Relaxed crystal structures

BaAlIO6 (P312), relaxed in HSE06:
{"group": "P312", "cell": {"a": 5.06, "c": 5.819}, "sites": [["Ba", "1a", 0, 0, 0], ["Al", "1d", "1/3", "2/3", 0.5], ["I", "1f", "2/3", "1/3", 0.5], ["O", "6l", 0.3893, 0.0063, 0.6823]]}

AlThSbO6 (P-31c), relaxed in HSE06:
{"group": "P-31c", "cell": {"a": 5.08, "c": 10.046}, "sites": [["Th", "2b", 0, 0, 0], ["Al", "2c", "1/3", "2/3", 0.25], ["Sb", "2d", "2/3", "1/3", 0.25], ["O", "12i", 0.0085, 0.3691, 0.1429]]}
